Relaxed structures: P21/c TaON(100) on 4H SiC(11-20)

2 cells of TaON(100) on 1 of SiC(11-20), with [001] along [1-100]; the film is strained by +2.9% and +0.0% in the plane and −0.7% along its normal. The learned potential PET-MAD placed the film on the substrate, for up to three pairs of terminations. DFT then relaxed up to 6 Å on each side of the interface, with the rest of the substrate held and the rest of the film rigid, and the same atoms of each slab alone.

The interface (48 C, 32 N, 32 O, 48 Si and 32 Ta atoms), relaxed in r2SCAN+rVV10:
192
Lattice="5.3243 0 0 0 10.0628 0 0 0 50.4" pbc="T T F"
C 2.645 1.851 6.875
C 2.679 6.88 6.879
C 0.902 4.351 6.956
C 4.418 9.383 6.958
Si 2.85 0.123 7.116
Si 1.081 2.62 7.144
Si 2.468 5.153 7.12
Si 4.242 7.652 7.146
C 5.302 1.866 8.412
Si 3.545 2.509 8.366
C 3.55 4.388 8.41
Si 5.302 5.022 8.391
C 0.02 6.898 8.413
Si 1.777 7.544 8.366
C 1.769 9.423 8.41
Si 0.018 10.053 8.393
C 2.658 6.919 9.949
C 2.665 1.886 9.95
Si 0.885 2.518 9.981
C 0.871 4.41 9.962
Si 2.649 5.029 9.977
Si 4.438 7.549 9.981
C 4.45 9.441 9.965
Si 2.672 10.06 9.977
C 5.322 1.882 11.502
Si 3.547 2.513 11.495
C 3.547 4.406 11.498
Si 5.322 5.027 11.501
C 0.002 6.913 11.501
Si 1.776 7.545 11.495
C 1.777 9.437 11.499
Si 0.002 10.059 11.501
C 2.662 1.884 13.035
Si 0.887 2.515 13.035
C 0.887 4.407 13.035
Si 2.662 5.03 13.035
C 2.662 6.916 13.035
Si 4.437 7.546 13.035
C 4.437 9.438 13.035
Si 2.662 10.062 13.035
C 0 1.884 14.572
Si 3.549 2.515 14.572
C 3.549 4.407 14.572
Si 0 5.03 14.572
C 0 6.916 14.572
Si 1.775 7.546 14.572
C 1.775 9.438 14.572
Si 0 10.062 14.572
C 2.662 1.884 16.11
Si 0.887 2.515 16.11
C 0.887 4.407 16.11
Si 2.662 5.03 16.11
C 2.662 6.916 16.11
Si 4.437 7.546 16.11
C 4.437 9.438 16.11
Si 2.662 10.062 16.11
C 0 1.884 17.646
Si 3.549 2.515 17.646
C 3.549 4.407 17.646
Si 0 5.03 17.646
C 0 6.916 17.646
Si 1.775 7.546 17.646
C 1.775 9.438 17.646
Si 0 10.062 17.646
Si 2.665 0 19.185
C 2.648 1.886 19.177
Si 0.873 2.514 19.192
C 0.883 4.406 19.179
Si 2.659 5.031 19.186
C 2.676 6.917 19.179
Si 4.452 7.546 19.194
C 4.441 9.438 19.179
C 5.288 1.883 20.733
Si 3.514 2.523 20.713
C 3.536 4.415 20.731
Si 5.319 5.027 20.711
C 0.035 6.914 20.736
Si 1.81 7.554 20.715
C 1.788 9.446 20.729
Si 0.006 10.059 20.711
C 2.592 1.892 22.235
C 0.868 4.396 22.24
C 2.73 6.924 22.242
C 4.458 9.427 22.242
Si 2.681 0.014 22.28
Si 0.808 2.505 22.303
Si 2.644 5.046 22.284
Si 4.514 7.538 22.307
Si 3.421 2.6 23.72
Si 5.289 5.018 23.739
Si 1.901 7.63 23.73
Si 0.035 10.049 23.745
C 5.15 1.843 23.848
C 3.526 4.467 23.819
C 1.802 9.499 23.814
C 0.169 6.874 23.859
O 2.452 2.461 25.048
O 0.693 4.208 24.982
O 4.647 9.235 24.993
O 2.874 7.493 25.059
Ta 0.212 2.333 25.913
Ta 2.595 4.476 25.903
Ta 5.079 7.342 25.927
Ta 2.7 9.524 25.891
N 1.305 0.846 26.622
N 3.983 0.9 26.632
N 1.224 5.969 26.646
N 3.909 5.865 26.662
N 4.107 3.431 26.993
N 1.268 8.43 27.018
N 1.438 3.385 27.251
N 3.922 8.467 27.262
Ta 2.713 1.932 27.885
Ta 5.32 4.876 27.905
Ta 2.584 6.994 27.875
Ta 5.302 9.887 27.881
O 1.761 0.515 29
O 4.422 1.288 29.015
O 1.742 5.56 29.026
O 4.397 6.296 29.017
O 2.749 3.064 29.592
O 0.052 3.774 29.61
O 2.643 8.053 29.612
O 0.022 8.816 29.605
Ta 4.464 2.387 30.734
Ta 1.809 4.428 30.733
Ta 4.464 7.418 30.734
Ta 1.809 9.46 30.733
N 0.388 0.929 31.455
N 3.049 0.868 31.452
N 3.049 5.899 31.452
N 0.388 5.96 31.455
N 0.558 3.381 32.015
N 3.22 3.438 32.018
N 0.558 8.412 32.015
N 3.22 8.469 32.018
Ta 1.806 1.916 32.736
Ta 4.462 4.906 32.738
Ta 1.806 6.947 32.736
Ta 4.462 9.938 32.738
O 0.885 0.538 33.87
O 3.551 1.264 33.864
O 0.885 5.569 33.87
O 3.551 6.296 33.864
O 1.873 3.043 34.46
O 4.533 3.774 34.457
O 1.873 8.075 34.46
O 4.533 8.805 34.457
Ta 3.617 2.387 35.589
Ta 0.962 4.428 35.588
Ta 3.617 7.418 35.589
Ta 0.962 9.46 35.588
N 2.202 0.868 36.307
N 4.865 0.929 36.31
N 2.202 5.899 36.307
N 4.865 5.96 36.31
N 2.373 3.438 36.873
N 5.035 3.381 36.87
N 5.035 8.412 36.87
N 2.373 8.469 36.873
Ta 0.959 1.916 37.591
Ta 3.615 4.906 37.593
Ta 0.959 6.947 37.591
Ta 3.615 9.938 37.593
O 0.047 0.517 38.696
O 2.712 1.277 38.695
O 0.047 5.549 38.696
O 2.712 6.308 38.695
O 1.05 3.056 39.33
O 3.711 3.771 39.33
O 1.05 8.087 39.33
O 3.711 8.802 39.33
Ta 2.778 2.435 40.457
Ta 0.117 4.389 40.456
Ta 2.778 7.466 40.457
Ta 0.117 9.421 40.456
N 1.376 0.858 41.053
N 4.039 0.938 41.055
N 1.376 5.889 41.053
N 4.039 5.969 41.055
N 1.539 3.419 41.818
N 4.2 3.409 41.817
N 1.539 8.45 41.818
N 4.2 8.441 41.817
Ta 2.76 0.006 42.391
Ta 0.098 1.788 42.393
Ta 2.76 5.037 42.391
Ta 0.098 6.819 42.393
O 4.21 0.825 43.524
O 1.548 0.973 43.523
O 4.21 5.857 43.524
O 1.548 6.004 43.523

The strained slab of P21/c TaON(100) alone (32 N, 32 O and 32 Ta atoms), relaxed in r2SCAN+rVV10:
96
Lattice="5.3243 0 0 0 10.0628 0 0 0 32" pbc="T T F"
O 3.857 3.294 6.65
O 1.194 3.508 6.65
O 3.857 8.325 6.65
O 1.194 8.54 6.65
Ta 0.036 2.513 7.773
Ta 2.698 4.289 7.772
Ta 0.036 7.544 7.773
Ta 2.698 9.321 7.772
N 1.219 0.904 8.354
N 3.882 0.866 8.353
N 1.219 5.935 8.354
N 3.882 5.898 8.353
N 1.377 3.37 9.118
N 4.038 3.432 9.119
N 1.377 8.401 9.118
N 4.038 8.463 9.119
Ta 2.63 1.872 9.715
Ta 5.292 4.929 9.717
Ta 2.63 6.903 9.715
Ta 5.292 9.96 9.717
O 1.714 0.526 10.834
O 4.375 1.245 10.834
O 1.714 5.557 10.834
O 4.375 6.276 10.834
O 2.691 3.02 11.46
O 0.029 3.784 11.462
O 2.691 8.052 11.46
O 0.029 8.815 11.462
Ta 4.452 2.38 12.571
Ta 1.797 4.421 12.57
Ta 4.452 7.411 12.571
Ta 1.797 9.452 12.57
N 0.376 0.922 13.292
N 3.038 0.861 13.289
N 3.038 5.892 13.289
N 0.376 5.953 13.292
N 0.546 3.373 13.852
N 3.208 3.43 13.855
N 0.546 8.405 13.852
N 3.208 8.462 13.855
Ta 1.794 1.909 14.573
Ta 4.45 4.899 14.575
Ta 1.794 6.94 14.573
Ta 4.45 9.93 14.575
O 0.873 0.53 15.707
O 3.539 1.257 15.701
O 0.873 5.561 15.707
O 3.539 6.288 15.701
O 1.861 3.036 16.297
O 4.521 3.766 16.294
O 1.861 8.067 16.297
O 4.521 8.797 16.294
Ta 3.605 2.38 17.426
Ta 0.95 4.421 17.425
Ta 3.605 7.411 17.426
Ta 0.95 9.452 17.425
N 2.19 0.861 18.144
N 4.854 0.922 18.147
N 2.19 5.892 18.144
N 4.854 5.953 18.147
N 2.361 3.43 18.71
N 5.024 3.373 18.707
N 5.024 8.405 18.707
N 2.361 8.462 18.71
Ta 0.947 1.909 19.428
Ta 3.603 4.899 19.43
Ta 0.947 6.94 19.428
Ta 3.603 9.93 19.43
O 0.035 0.51 20.533
O 2.7 1.27 20.532
O 0.035 5.541 20.533
O 2.7 6.301 20.532
O 1.038 3.048 21.167
O 3.699 3.763 21.167
O 1.038 8.08 21.167
O 3.699 8.794 21.167
Ta 2.766 2.428 22.294
Ta 0.105 4.382 22.293
Ta 2.766 7.459 22.294
Ta 0.105 9.413 22.293
N 1.364 0.85 22.89
N 4.027 0.931 22.892
N 1.364 5.882 22.89
N 4.027 5.962 22.892
N 1.527 3.411 23.655
N 4.189 3.402 23.654
N 1.527 8.442 23.655
N 4.189 8.433 23.654
Ta 0.086 1.78 24.23
Ta 2.748 5.03 24.228
Ta 0.086 6.811 24.23
Ta 2.748 10.061 24.228
O 4.198 0.818 25.361
O 1.536 0.966 25.36
O 4.198 5.849 25.361
O 1.536 5.997 25.36
